Relaxed surfaces of CsGaSe2O8 (R-3)

Miller indices refer to the conventional cell with roughly a = 4.9 Å, c = 26.7 Å. A slab's termination, or an adsorbate's site, needn't be the most stable one. Unless it was free, the lattice is the bulk crystal's, which may come from another functional.

A (10-14) slab (3 Cs, 3 Ga, 24 O and 6 Se atoms), relaxed in r2SCAN+rVV10 with the first 14 atoms held:
36
Lattice="4.9325 0 0 0 10.5666 0 0 0 27.1109" pbc="T T F"
O 3.149 3.864 11.725
O 4.25 1.152 11.788
O 0.885 4.702 13.035
O 0 7.206 12.976
O 1.568 1.978 13.079
Se 0 1.475 13.263
Ga 2.466 3.659 13.555
Cs 2.466 8.942 13.555
Se 0 5.843 13.848
O 3.365 5.34 14.032
O 0 0.112 14.135
O 4.047 2.616 14.076
O 0.683 6.166 15.323
O 1.783 3.454 15.386
O 1.887 9.516 8.059
O 4.087 0.028 9.209
O 3.482 2.642 9.358
O 2.579 5.168 9.476
Se 2.522 9.992 9.451
Cs 0.144 7.04 9.66
Ga 4.907 1.52 10.052
O 1.663 0.672 10.191
O 0.946 3.217 10.195
Se 2.537 3.727 10.191
O 2.65 8.788 10.545
O 2.283 9.097 16.566
Se 2.396 3.591 16.92
O 3.987 4.101 16.916
O 3.269 6.646 16.92
Ga 0.025 5.798 17.059
Cs 4.789 0.278 17.451
O 2.353 2.15 17.635
Se 2.41 7.893 17.66
O 1.45 4.676 17.753
O 0.846 7.29 17.902
O 3.046 8.368 19.052

A (0001) slab (4 Cs, 4 Ga, 32 O and 8 Se atoms), relaxed in r2SCAN+rVV10:
48
Lattice="4.9325 0 0 0 8.5434 0 0 0 34.1803" pbc="T T F"
Cs 4.932 0.02 8.708
O 0.001 2.911 9.31
O 2.463 7.059 9.353
Se 4.925 2.907 10.92
Se 2.473 7.068 10.976
O 4.03 1.585 11.417
O 1.794 8.516 11.437
O 1.547 2.743 11.474
O 4.247 4.289 11.52
O 1.598 5.799 11.547
O 4.049 6.993 11.483
Ga 2.463 1.443 12.594
Ga 0.003 5.686 12.687
O 3.359 0.121 13.742
O 0.88 1.308 13.757
O 3.152 2.849 13.784
O 3.357 5.568 13.843
O 0.675 7.142 13.813
O 0.903 4.394 13.858
Se 4.917 0.027 14.297
Se 2.48 4.252 14.348
O 4.893 0.056 15.914
O 2.504 4.22 15.965
Cs 2.434 7.119 17.017
Cs 0.032 2.848 17.163
O 4.895 5.747 18.216
O 2.505 1.368 18.266
Se 4.919 5.716 19.832
Se 2.482 1.397 19.883
O 4.042 4.399 20.337
O 1.563 5.574 20.322
O 1.586 0.116 20.423
O 4.04 1.303 20.438
O 1.791 2.826 20.367
O 4.247 7.118 20.396
Ga 2.464 4.281 21.493
Ga 0.004 8.525 21.587
O 0.869 4.169 22.633
O 0.672 1.451 22.743
O 3.35 2.974 22.697
O 3.152 5.679 22.661
O 0.92 7.224 22.706
O 3.368 8.382 22.763
Se 4.926 2.899 23.204
Se 2.474 7.06 23.26
O 0.003 2.908 24.828
O 2.465 7.056 24.871
Cs 2.467 1.404 25.472

A (10-17) slab (8 Cs, 8 Ga, 64 O and 16 Se atoms), relaxed in r2SCAN+rVV10 with the first 34 atoms held:
96
Lattice="9.8651 0 0 -2.4663 13.3626 0 0 0 27.941" pbc="T T F"
Se 0 2.8 12.242
Se 4.933 2.8 12.242
Ga 2.466 0.617 12.548
Ga 7.399 0.617 12.548
O -0.898 12.233 12.542
O 4.034 12.233 12.542
O 3.365 2.365 12.554
O 8.297 2.365 12.554
Se 2.466 11.798 12.854
Se 7.399 11.798 12.854
O 1.581 13.115 13.33
O 6.514 13.115 13.33
O 0.683 3.508 13.575
O 5.615 3.508 13.575
O 2.466 7.063 13.88
O 7.399 7.063 13.88
Cs 0 8.892 13.971
Cs 4.933 8.892 13.971
O 2.466 10.72 14.061
O 7.399 10.72 14.061
O 1.783 0.913 14.366
O 6.716 0.913 14.366
O 3.351 4.669 14.611
O 8.284 4.669 14.611
Se 2.466 5.986 15.087
Se 7.399 5.986 15.087
O 4.034 2.057 15.387
O 8.967 2.057 15.387
Ga 0 3.804 15.393
Ga 4.933 3.804 15.393
O 0.898 5.551 15.399
O 5.831 5.551 15.399
Se 2.466 1.621 15.699
Se 7.399 1.621 15.699
O 2.557 0.814 8.211
O 7.469 0.798 8.193
Cs 0.071 2.347 8.33
O -0.59 7.854 8.538
O 4.339 7.862 8.545
O 0.998 11.712 8.824
O 5.913 11.733 8.84
Se 0.08 13.011 9.312
Se 4.96 13.017 9.317
O 6.537 9.183 9.426
O 1.6 9.159 9.45
O -1.521 12.52 9.463
O 3.391 12.504 9.514
Se 0.02 8.651 9.788
Se 4.966 8.663 9.784
Ga 2.423 10.84 9.798
Ga 7.358 10.865 9.787
O -0.836 10.047 10.188
O 4.098 10.044 10.2
O 8.067 0.263 10.731
O 3.141 0.212 10.752
O 0.008 3.873 11.022
Cs 7.438 5.844 11.01
Cs 2.592 5.876 10.996
O 4.95 3.896 11.056
O 0.111 7.747 11.145
O 5.08 7.764 11.144
O 6.7 11.062 11.545
O 1.768 11.044 11.554
O 0.882 1.482 11.752
O 5.811 1.467 11.797
O 1.588 2.954 16.144
O 6.516 2.939 16.189
O 3.164 6.74 16.387
O 8.098 6.721 16.396
O -0.147 10.02 16.797
O 4.822 10.037 16.796
O 2.449 0.525 16.885
O 7.391 0.548 16.919
Cs 2.341 11.908 16.945
Cs 7.36 11.94 16.931
O -0.668 4.159 17.21
O 4.257 4.21 17.189
O 0.834 7.74 17.741
O 5.769 7.737 17.753
Ga 2.509 6.944 18.143
Ga 7.44 6.919 18.154
Se -0.034 9.121 18.158
Se 4.913 9.133 18.153
O 1.542 5.28 18.427
O 6.454 5.264 18.478
O 3.333 8.624 18.491
O 8.261 8.601 18.515
Se -0.027 4.766 18.624
Se 4.852 4.773 18.629
O -0.98 6.051 19.101
O 3.935 6.072 19.117
O 0.593 9.921 19.396
O 5.522 9.93 19.403
Cs 7.328 2.074 19.611
O -0.071 3.623 19.748
O 4.841 3.607 19.73

A (11-20) slab (5 Cs, 5 Ga, 40 O and 10 Se atoms), relaxed in r2SCAN+rVV10:
60
Lattice="8.5434 0 0 2.8478 8.9002 0 0 0 28.0417" pbc="T T F"
O 7.271 2.073 7.627
O 3.261 7.774 8.078
O 5.934 8.136 8.393
O 8.885 8.608 8.426
Se 6.857 1.14 8.849
Cs 1.781 4.978 8.847
Se 4.521 7.401 9.007
O 4.793 5.803 9.084
Ga 4.367 0.141 9.419
O 5.523 1.708 9.742
O 8.152 1.063 9.895
O 2.931 1.304 10.01
O 4.288 7.892 10.612
O 7.312 7.724 10.766
O 10.012 7.655 10.921
Ga 0.05 0.014 11.484
Cs 5.766 4.371 11.487
O 8.58 5.536 11.549
Se 2.808 1.819 11.581
O 2.861 3.435 11.594
Se 8.611 7.149 11.63
O 1.345 1.333 12.19
O 4.095 1.202 12.433
O 7.217 1.107 12.458
O 3.021 7.786 13.101
O 8.459 7.674 13.187
O 5.709 7.784 13.339
Ga 4.272 0 14.021
Se 7.104 1.645 14.02
O 7.095 3.263 14.037
Cs 1.424 4.45 14.021
O 4.296 5.637 14.005
Se 4.287 7.255 14.021
O 5.682 1.116 14.702
O 8.37 1.114 14.94
O 2.932 1.226 14.855
O 7.296 7.698 15.609
O 4.174 7.793 15.583
O 10.047 7.567 15.852
Se 2.78 1.751 16.412
O 8.53 5.465 16.448
O 2.811 3.364 16.492
Se 8.583 7.081 16.461
Cs 5.625 4.529 16.554
Ga 11.342 8.887 16.558
O 1.379 1.245 17.12
O 4.079 1.177 17.276
O 7.103 1.008 17.43
O 8.46 7.596 18.031
O 3.239 7.838 18.147
O 5.869 7.192 18.3
Ga 7.024 8.759 18.623
Se 6.87 1.499 19.034
O 6.598 3.098 18.958
Cs 9.611 3.922 19.195
Se 4.534 7.76 19.193
O 2.506 0.292 19.615
O 5.458 0.765 19.648
O 8.13 1.126 19.964
O 4.12 6.827 20.415

A (0001) slab (6 Cs, 6 Ga, 48 O and 12 Se atoms), relaxed in r2SCAN+rVV10 with the first 26 atoms held:
72
Lattice="4.9325 0 0 0 8.5434 0 0 0 43.0805" pbc="T T F"
Cs 0 2.848 17.09
Cs 2.466 7.12 17.09
O 2.466 1.424 18.241
O 0 5.696 18.241
Se 2.466 1.424 19.858
Se 0 5.696 19.858
O 1.581 0.124 20.381
O 4.034 1.307 20.381
O 1.783 2.84 20.381
O 4.047 4.396 20.381
O 1.568 5.579 20.381
O 4.25 7.112 20.381
Ga 0 0 21.54
Ga 2.466 4.272 21.54
O 0.683 1.432 22.699
O 3.365 2.965 22.699
O 0.885 4.147 22.699
O 3.149 5.703 22.699
O 0.898 7.236 22.699
O 3.351 8.419 22.699
Se 0 2.848 23.222
Se 2.466 7.12 23.222
O 0 2.848 24.84
O 2.466 7.12 24.84
Cs 2.466 1.424 25.99
Cs 0 5.696 25.99
Cs 4.923 0.017 8.686
O 0.013 2.891 9.31
O 2.454 7.075 9.34
Se 4.93 2.896 10.921
Se 2.468 7.074 10.963
O 4.034 1.578 11.425
O 1.793 8.519 11.438
O 1.549 2.741 11.483
O 4.244 4.28 11.506
O 1.592 5.799 11.523
O 4.045 6.992 11.464
Ga 2.467 1.44 12.602
Ga 4.931 5.683 12.666
O 3.365 0.119 13.751
O 0.886 1.299 13.77
O 3.148 2.852 13.796
O 0.897 4.39 13.836
O 3.351 5.572 13.818
O 0.68 7.133 13.791
Se 4.926 0.01 14.298
Se 2.471 4.264 14.336
O 4.911 0.017 15.915
O 2.485 4.256 15.953
O 2.447 4.287 27.128
O 0.022 8.526 27.165
Se 2.461 4.28 28.745
Se 0.007 8.533 28.782
O 4.035 4.153 29.245
O 4.252 1.411 29.29
O 1.582 2.971 29.262
O 1.784 5.691 29.285
O 4.046 7.245 29.31
O 1.568 8.424 29.33
Ga 0.002 2.86 30.415
Ga 2.466 7.104 30.478
O 3.139 0.024 31.642
O 0.888 1.552 31.616
O 3.34 2.744 31.557
O 0.688 4.263 31.574
O 3.384 5.803 31.597
O 0.899 6.966 31.656
Se 2.465 1.47 32.117
Se 0.003 5.647 32.16
O 2.479 1.468 33.741
O 4.92 5.653 33.77
Cs 0.009 8.527 34.394
